Relaxed structures: Pbcn W2C(101) on Fd-3m Ge(111)

2 cells of W2C(101) on 6 of Ge(111), with [10-1] along [1-21]; the film is strained by −1.0% and −1.1% in the plane and +1.1% along its normal. The learned potential PET-MAD placed the film on the substrate, for up to three pairs of terminations. DFT then relaxed up to 6 Å on each side of the interface, with the rest of the substrate held and the rest of the film rigid, and the same atoms of each slab alone.

The strained slab of Pbcn W2C(101) alone (28 C and 56 W atoms), relaxed in r2SCAN+rVV10:
84
Lattice="0 6.9296 0 -12.0024 0 0 0 0 25.6" pbc="T T F"
W -11.737 0.63 6.885
W -5.736 0.63 6.885
C -11.341 3.99 7.568
C -5.34 3.99 7.568
C -9.88 0.597 7.695
C -3.879 0.597 7.695
W -6.83 5.396 7.721
W -0.829 5.396 7.721
W -9.835 5.416 7.843
W -3.834 5.416 7.843
W -9.968 2.606 8.337
W -3.967 2.606 8.337
W -6.708 2.583 8.356
W -0.707 2.583 8.356
W -8.467 0.339 9.315
W -2.466 0.339 9.315
W -11.409 0.388 9.394
W -5.407 0.388 9.394
C -8.366 2.412 9.67
C -2.365 2.412 9.67
C -6.899 5.867 9.706
C -0.898 5.867 9.705
W -8.451 4.497 9.945
W -2.449 4.497 9.945
W -11.406 4.405 10.006
W -5.405 4.405 10.006
W -6.894 2.286 11.14
W -0.892 2.286 11.14
W -9.862 2.246 11.165
W -3.861 2.246 11.165
C -11.405 0.855 11.479
C -5.404 0.855 11.479
C -9.87 4.316 11.457
C -3.869 4.316 11.457
W -9.842 6.393 11.739
W -3.841 6.393 11.739
W -6.882 6.329 11.761
W -0.881 6.329 11.761
W -11.375 4.17 12.924
W -5.374 4.17 12.924
W -8.378 4.126 12.951
W -2.377 4.126 12.951
C -6.856 2.723 13.221
C -0.855 2.723 13.221
C -8.405 6.188 13.224
C -2.404 6.188 13.224
W -11.376 1.278 13.526
W -8.379 1.321 13.498
W -5.374 1.278 13.526
W -2.378 1.321 13.498
W -9.853 6.021 14.722
W -3.852 6.021 14.722
W -6.859 6.082 14.663
W -0.858 6.082 14.663
C -9.864 1.151 15.006
C -3.863 1.151 15.006
C -11.398 4.637 15.002
C -5.397 4.637 15.002
W -9.884 3.211 15.231
W -3.882 3.211 15.231
W -6.886 3.193 15.283
W -0.885 3.193 15.283
W -8.387 0.944 16.533
W -2.386 0.944 16.533
W -11.4 0.981 16.519
W -5.399 0.981 16.519
C -8.388 3.044 16.724
C -2.387 3.044 16.724
W -8.379 5.128 16.927
W -2.378 5.128 16.927
C -6.869 6.501 16.857
C -0.867 6.501 16.857
W -11.422 5.037 17.062
W -5.42 5.037 17.062
W -6.693 2.809 17.984
W -0.692 2.809 17.984
W -9.868 3.046 18.134
W -3.867 3.046 18.134
W -9.899 0.113 18.485
W -3.898 0.113 18.485
C -9.777 5.019 18.546
C -3.776 5.019 18.546
C -11.266 1.579 18.698
C -5.265 1.579 18.698

The interface (28 C, 84 Ge, 6 H and 56 W atoms), relaxed in r2SCAN+rVV10:
174
Lattice="0 6.9296 0 -12.0024 0 0 0 0 50.4" pbc="T T F"
H -9.992 1.156 7.68
H -5.991 1.156 7.68
H -1.99 1.156 7.68
H -11.992 4.621 7.68
H -7.991 4.621 7.68
H -3.99 4.621 7.68
Ge -9.993 1.157 9.222
Ge -5.992 1.157 9.222
Ge -1.992 1.157 9.222
Ge -11.994 4.622 9.222
Ge -7.993 4.622 9.222
Ge -3.992 4.622 9.222
Ge -11.994 2.312 10.001
Ge -7.994 2.312 10.001
Ge -3.993 2.312 10.001
Ge -9.994 5.776 10.001
Ge -5.993 5.776 10.001
Ge -1.992 5.776 10.001
Ge -11.995 2.311 12.446
Ge -7.994 2.311 12.446
Ge -3.993 2.311 12.446
Ge -9.994 5.775 12.446
Ge -5.994 5.775 12.446
Ge -1.993 5.775 12.446
Ge -11.995 0.001 13.268
Ge -7.995 0.001 13.268
Ge -3.994 0.001 13.268
Ge -9.995 3.465 13.268
Ge -5.994 3.465 13.268
Ge -1.994 3.465 13.268
Ge -8.002 0 15.717
Ge -4.001 0 15.717
Ge 0 0 15.717
Ge -10.002 3.465 15.717
Ge -6.001 3.465 15.717
Ge -2 3.465 15.717
Ge -10.002 1.155 16.534
Ge -6.001 1.155 16.534
Ge -2 1.155 16.534
Ge -8.002 4.62 16.534
Ge -4.001 4.62 16.534
Ge 0 4.62 16.534
Ge -10.002 1.155 18.984
Ge -6.001 1.155 18.984
Ge -2 1.155 18.984
Ge -8.002 4.62 18.984
Ge -4.001 4.62 18.984
Ge 0 4.62 18.984
Ge -8.002 2.31 19.801
Ge -4.001 2.31 19.801
Ge 0 2.31 19.801
Ge -10.002 5.775 19.801
Ge -6.001 5.775 19.801
Ge -2 5.775 19.801
Ge -8.002 2.31 22.251
Ge -4.001 2.31 22.251
Ge 0 2.31 22.251
Ge -10.002 5.775 22.251
Ge -6.001 5.775 22.251
Ge -2 5.775 22.251
Ge -8.002 0 23.067
Ge -4.001 0 23.067
Ge 0 0 23.067
Ge -10.002 3.465 23.067
Ge -6.001 3.465 23.067
Ge -2 3.465 23.067
Ge -6.043 3.477 25.501
Ge -1.963 3.46 25.501
Ge -3.995 6.891 25.464
Ge -11.936 0.025 25.564
Ge -8.054 0.032 25.558
Ge -10.004 3.451 25.561
Ge -5.978 1.139 26.211
Ge -2.009 1.121 26.233
Ge -3.998 4.567 26.206
Ge -11.984 4.635 26.354
Ge -8.031 4.651 26.362
Ge -9.992 1.2 26.618
Ge -2.128 0.843 28.648
Ge -5.909 0.997 28.63
Ge -3.975 4.479 28.594
Ge -0.011 4.602 28.806
Ge -7.942 4.702 28.836
Ge -10.058 1.094 29.361
Ge -3.983 2.238 29.534
Ge -0.398 2.297 29.525
Ge -7.657 2.404 29.525
Ge -5.811 5.665 29.618
Ge -2.111 5.525 29.694
Ge -10.004 5.64 29.981
W -2.397 1.572 31.564
C -7.036 0.171 31.726
W -8.531 1.519 31.678
W -5.523 1.669 31.662
C -0.93 0.165 31.768
W -11.458 1.662 31.803
C -11.44 3.648 31.839
C -5.519 3.644 31.784
W -11.555 5.604 32.231
W -5.63 5.631 32.192
W -8.445 5.654 32.321
W -2.414 5.719 32.271
W -7.1 3.507 33.246
W -1.096 3.548 33.224
W -4.068 3.456 33.321
W -10.063 3.435 33.427
C -2.522 2.044 33.586
C -10.05 5.507 33.629
C -4.054 5.532 33.573
C -8.501 2.023 33.677
W -4.074 0.665 33.826
W -7.032 0.561 33.928
W -1.033 0.607 33.941
W -10.028 0.633 33.956
W -11.512 5.336 35.127
W -5.473 5.336 35.127
W -8.522 5.375 35.079
W -2.541 5.396 35.08
C -7.023 3.939 35.331
C -1.061 3.941 35.317
C -11.505 0.482 35.39
C -5.485 0.477 35.374
W -8.483 2.482 35.713
W -2.506 2.486 35.658
W -11.505 2.566 35.679
W -5.477 2.555 35.652
W -7.009 0.336 36.841
W -1.008 0.336 36.841
W -10.013 0.293 36.868
W -4.012 0.293 36.868
C -10.04 2.354 37.141
C -4.039 2.354 37.141
C -8.492 5.819 37.138
C -2.49 5.819 37.138
W -10.014 4.417 37.415
W -7.01 4.374 37.443
W -4.013 4.417 37.415
W -1.008 4.374 37.443
W -11.499 2.179 38.644
W -8.507 2.244 38.598
W -5.497 2.179 38.644
W -2.506 2.244 38.598
C -7.036 0.805 38.945
C -1.035 0.805 38.945
C -11.497 4.253 38.88
C -5.496 4.253 38.88
W -11.509 6.323 39.164
W -8.502 6.279 39.204
W -5.508 6.323 39.164
W -2.501 6.279 39.204
W -10.05 4.082 40.408
W -6.985 4.146 40.379
W -4.048 4.082 40.408
W -0.984 4.146 40.379
C -8.481 2.684 40.653
C -2.48 2.684 40.653
C -10.031 6.146 40.668
C -4.03 6.146 40.668
W -10.016 1.261 40.913
W -4.015 1.261 40.913
W -7.038 1.201 41.05
W -1.036 1.201 41.05
W -8.363 5.898 41.941
W -2.361 5.898 41.941
W -11.597 6.066 42.053
W -5.596 6.066 42.053
C -11.459 1.117 42.508
C -5.458 1.117 42.508
W -11.392 3.118 42.502
W -5.391 3.118 42.502
W -8.536 3.307 42.563
W -2.535 3.307 42.563
C -6.9 4.576 42.725
C -0.898 4.576 42.725

The strained slab of Pbcn W2C(101) alone (28 C and 56 W atoms), relaxed in r2SCAN+rVV10:
84
Lattice="0 6.9296 0 -12.0024 0 0 0 0 25.6" pbc="T T F"
C -6.885 0.162 7.125
C -0.884 0.162 7.124
W -8.528 1.399 7.407
W -2.527 1.399 7.407
C -11.443 3.675 7.403
C -5.442 3.675 7.403
W -11.452 1.664 7.493
W -5.451 1.664 7.493
W -11.58 5.628 7.872
W -5.578 5.628 7.872
W -8.325 5.768 8.029
W -2.324 5.768 8.029
W -7.058 3.531 8.909
W -1.057 3.531 8.909
W -10.027 3.498 9.002
W -4.026 3.498 9.002
C -8.493 2.056 9.3
C -2.492 2.057 9.3
C -10.018 5.551 9.257
C -4.017 5.551 9.257
W -6.995 0.583 9.539
W -0.994 0.583 9.539
W -10.061 0.676 9.559
W -4.059 0.676 9.559
W -8.513 5.382 10.737
W -2.512 5.382 10.737
W -11.491 5.355 10.756
W -5.49 5.355 10.756
C -7.025 3.944 10.989
C -1.024 3.944 10.989
C -11.499 0.496 11.055
C -5.498 0.496 11.055
W -8.486 2.493 11.344
W -2.485 2.493 11.344
W -11.489 2.574 11.339
W -5.488 2.574 11.339
W -10.005 0.305 12.528
W -7.001 0.348 12.502
W -4.004 0.305 12.528
W -1 0.348 12.502
C -10.032 2.366 12.801
C -4.031 2.366 12.801
C -8.484 5.832 12.799
C -2.482 5.832 12.799
W -10.006 4.429 13.075
W -7.002 4.386 13.104
W -4.005 4.429 13.075
W -1 4.386 13.104
W -11.491 2.191 14.305
W -5.49 2.191 14.305
W -8.499 2.256 14.259
W -2.498 2.256 14.259
C -11.49 4.265 14.54
C -5.488 4.265 14.54
C -7.028 0.817 14.605
C -1.027 0.817 14.605
W -11.501 6.335 14.825
W -5.5 6.335 14.825
W -8.494 6.291 14.865
W -2.493 6.291 14.865
W -6.977 4.158 16.04
W -0.976 4.158 16.04
W -10.042 4.095 16.069
W -4.04 4.095 16.069
C -8.473 2.696 16.314
C -2.472 2.696 16.314
C -10.024 6.158 16.328
C -4.022 6.158 16.328
W -10.008 1.274 16.573
W -4.007 1.274 16.573
W -7.03 1.213 16.711
W -1.029 1.213 16.711
W -8.355 5.91 17.602
W -2.354 5.91 17.602
W -11.589 6.079 17.714
W -5.588 6.079 17.714
C -11.451 1.129 18.168
C -5.45 1.129 18.168
W -11.384 3.13 18.163
W -5.383 3.13 18.163
W -8.529 3.319 18.223
W -2.527 3.319 18.223
C -6.892 4.588 18.386
C -0.891 4.588 18.386

The interface (28 C, 84 Ge, 6 H and 56 W atoms), relaxed in r2SCAN+rVV10:
174
Lattice="0 6.9296 0 -12.0024 0 0 0 0 50.4" pbc="T T F"
H -9.992 1.156 7.621
H -5.991 1.156 7.621
H -1.99 1.156 7.621
H -11.992 4.621 7.621
H -7.991 4.621 7.621
H -3.99 4.621 7.621
Ge -9.993 1.157 9.163
Ge -5.992 1.157 9.163
Ge -1.992 1.157 9.163
Ge -11.994 4.622 9.163
Ge -7.993 4.622 9.163
Ge -3.992 4.622 9.163
Ge -11.994 2.312 9.942
Ge -7.994 2.312 9.942
Ge -3.993 2.312 9.942
Ge -9.994 5.776 9.942
Ge -5.993 5.776 9.942
Ge -1.992 5.776 9.942
Ge -11.995 2.311 12.387
Ge -7.994 2.311 12.387
Ge -3.993 2.311 12.387
Ge -9.994 5.775 12.387
Ge -5.994 5.775 12.387
Ge -1.993 5.775 12.387
Ge -11.995 0.001 13.209
Ge -7.995 0.001 13.209
Ge -3.994 0.001 13.209
Ge -9.995 3.465 13.209
Ge -5.994 3.465 13.209
Ge -1.994 3.465 13.209
Ge -8.002 0 15.658
Ge -4.001 0 15.658
Ge 0 0 15.658
Ge -10.002 3.465 15.658
Ge -6.001 3.465 15.658
Ge -2 3.465 15.658
Ge -10.002 1.155 16.475
Ge -6.001 1.155 16.475
Ge -2 1.155 16.475
Ge -8.002 4.62 16.475
Ge -4.001 4.62 16.475
Ge 0 4.62 16.475
Ge -10.002 1.155 18.925
Ge -6.001 1.155 18.925
Ge -2 1.155 18.925
Ge -8.002 4.62 18.925
Ge -4.001 4.62 18.925
Ge 0 4.62 18.925
Ge -8.002 2.31 19.741
Ge -4.001 2.31 19.741
Ge 0 2.31 19.741
Ge -10.002 5.775 19.741
Ge -6.001 5.775 19.741
Ge -2 5.775 19.741
Ge -8.002 2.31 22.191
Ge -4.001 2.31 22.191
Ge 0 2.31 22.191
Ge -10.002 5.775 22.191
Ge -6.001 5.775 22.191
Ge -2 5.775 22.191
Ge -8.002 0 23.008
Ge -4.001 0 23.008
Ge 0 0 23.008
Ge -10.002 3.465 23.008
Ge -6.001 3.465 23.008
Ge -2 3.465 23.008
Ge -8.046 0.003 25.419
Ge -5.972 3.478 25.438
Ge -3.944 6.865 25.433
Ge -10.033 3.389 25.504
Ge -1.918 3.395 25.496
Ge -11.96 6.868 25.488
Ge -5.977 1.113 26.019
Ge -8.02 4.614 26.153
Ge -1.992 1.062 26.332
Ge -3.927 4.551 26.25
Ge -9.971 1.089 26.472
Ge -11.97 4.57 26.476
Ge -5.968 1.29 28.397
Ge -7.98 4.754 28.587
Ge -3.913 4.614 28.736
Ge -1.691 1.012 28.83
Ge -11.957 5.851 28.804
Ge -0.001 2.867 28.882
Ge -10.224 1.139 29.125
Ge -5.915 5.916 29.155
Ge -7.949 2.423 29.258
Ge -4.25 2.375 29.731
Ge -2.283 5.737 30.18
Ge -9.47 5.807 30.198
W -0.001 4.356 30.97
C -7.362 2.668 31.166
C -1.381 2.834 31.18
W -5.87 4.095 31.205
C -5.809 6.159 31.17
C -11.883 6.381 31.288
W -8.798 1.237 31.54
W -11.776 1.416 31.546
W -2.691 1.371 31.524
W -5.83 1.251 31.593
W -7.452 6.091 32.627
W -10.416 6.035 32.708
W -4.399 6.011 32.726
W -1.462 6.151 32.674
C -4.298 1.192 32.926
C -8.86 4.638 32.934
C -10.323 1.211 32.971
C -2.842 4.651 32.991
W -7.406 3.2 33.224
W -4.338 3.277 33.232
W -1.386 3.214 33.267
W -10.387 3.302 33.257
W -11.84 1.008 34.447
W -5.83 0.998 34.436
W -8.847 1.087 34.431
W -2.862 1.085 34.425
C -11.838 3.09 34.721
C -5.84 3.083 34.688
C -7.378 6.54 34.693
C -1.375 6.558 34.739
W -8.814 5.07 35.045
W -11.814 5.163 35.014
W -5.821 5.152 35.002
W -2.804 5.082 35.072
W -10.368 2.893 36.209
W -7.34 2.936 36.181
W -4.366 2.89 36.202
W -1.355 2.95 36.188
C -8.83 1.496 36.495
C -2.829 1.496 36.495
C -10.379 4.96 36.498
C -4.378 4.96 36.498
W -10.353 0.094 36.772
W -7.348 0.05 36.8
W -4.352 0.094 36.772
W -1.347 0.05 36.8
W -11.837 4.79 37.998
W -5.836 4.79 37.998
W -8.851 4.855 37.955
W -2.85 4.855 37.955
C -7.378 3.393 38.238
C -1.377 3.393 38.238
C -11.837 6.866 38.25
C -5.835 6.866 38.25
W -11.832 2.005 38.544
W -5.831 2.005 38.544
W -8.841 1.948 38.582
W -2.839 1.948 38.582
W -7.356 6.761 39.717
W -1.355 6.761 39.717
W -10.407 6.708 39.778
W -4.406 6.708 39.778
C -8.865 5.316 40.017
C -2.864 5.316 40.017
C -10.336 1.851 40.066
C -4.334 1.851 40.066
W -10.432 3.911 40.343
W -7.356 3.878 40.302
W -4.43 3.911 40.343
W -1.355 3.878 40.302
W -11.947 1.681 41.392
W -8.694 1.677 41.422
W -5.945 1.681 41.392
W -2.692 1.677 41.422
W -11.748 5.774 41.912
W -5.746 5.774 41.912
C -7.312 0.227 42.012
C -1.311 0.227 42.012
C -11.797 3.688 41.959
C -5.796 3.688 41.959
W -8.816 5.768 42
W -2.815 5.768 42
W -7.62 3.62 42.819
W -1.619 3.62 42.819

The strained slab of Pbcn W2C(101) alone (28 C and 56 W atoms), relaxed in r2SCAN+rVV10:
84
Lattice="0 6.9296 0 -12.0024 0 0 0 0 25.6" pbc="T T F"
C -7.228 2.651 6.871
C -1.227 2.651 6.871
W -11.858 4.119 7.138
W -5.856 4.119 7.138
C -11.761 6.139 7.094
C -5.759 6.138 7.094
W -11.818 1.219 7.508
W -5.817 1.219 7.508
W -8.674 1.413 7.6
W -2.673 1.413 7.6
W -10.305 6.054 8.612
W -7.377 6.128 8.556
W -4.303 6.054 8.612
W -1.376 6.128 8.556
C -8.799 4.669 8.782
C -2.798 4.669 8.782
C -10.322 1.209 8.878
C -4.321 1.209 8.878
W -7.331 3.251 9.043
W -1.33 3.251 9.044
W -10.307 3.292 9.084
W -4.306 3.292 9.084
W -11.801 1.025 10.337
W -8.843 1.038 10.328
W -5.8 1.025 10.337
W -2.841 1.038 10.328
C -11.803 3.101 10.573
C -5.802 3.101 10.573
C -7.325 6.541 10.595
C -1.324 6.541 10.596
W -8.778 5.091 10.937
W -2.777 5.091 10.937
W -11.764 5.155 10.873
W -5.763 5.155 10.873
W -10.337 2.893 12.098
W -4.336 2.893 12.098
W -7.327 2.958 12.054
W -1.326 2.958 12.054
C -8.792 1.496 12.377
C -2.791 1.496 12.377
C -10.34 4.96 12.379
C -4.339 4.96 12.379
W -7.31 0.05 12.682
W -1.308 0.05 12.682
W -10.314 0.093 12.653
W -4.313 0.093 12.653
W -8.812 4.855 13.836
W -2.811 4.855 13.836
W -11.799 4.789 13.88
W -5.798 4.789 13.88
C -7.34 3.392 14.12
C -1.338 3.392 14.12
C -11.798 6.865 14.132
C -5.797 6.865 14.132
W -11.794 2.005 14.426
W -5.792 2.005 14.426
W -8.802 1.948 14.464
W -2.801 1.948 14.464
W -7.317 6.76 15.599
W -1.316 6.76 15.599
W -10.368 6.707 15.66
W -4.367 6.707 15.66
C -10.297 1.851 15.947
C -4.296 1.851 15.947
C -8.826 5.315 15.899
C -2.825 5.315 15.899
W -10.393 3.911 16.225
W -7.318 3.877 16.184
W -4.392 3.911 16.225
W -1.317 3.877 16.184
W -11.908 1.68 17.273
W -8.655 1.677 17.304
W -5.907 1.68 17.273
W -2.654 1.677 17.304
C -11.758 3.688 17.841
C -5.757 3.688 17.841
W -11.709 5.773 17.794
W -5.708 5.773 17.794
C -7.273 0.226 17.894
C -1.272 0.226 17.894
W -8.777 5.767 17.881
W -2.776 5.767 17.881
W -7.582 3.619 18.701
W -1.581 3.619 18.701
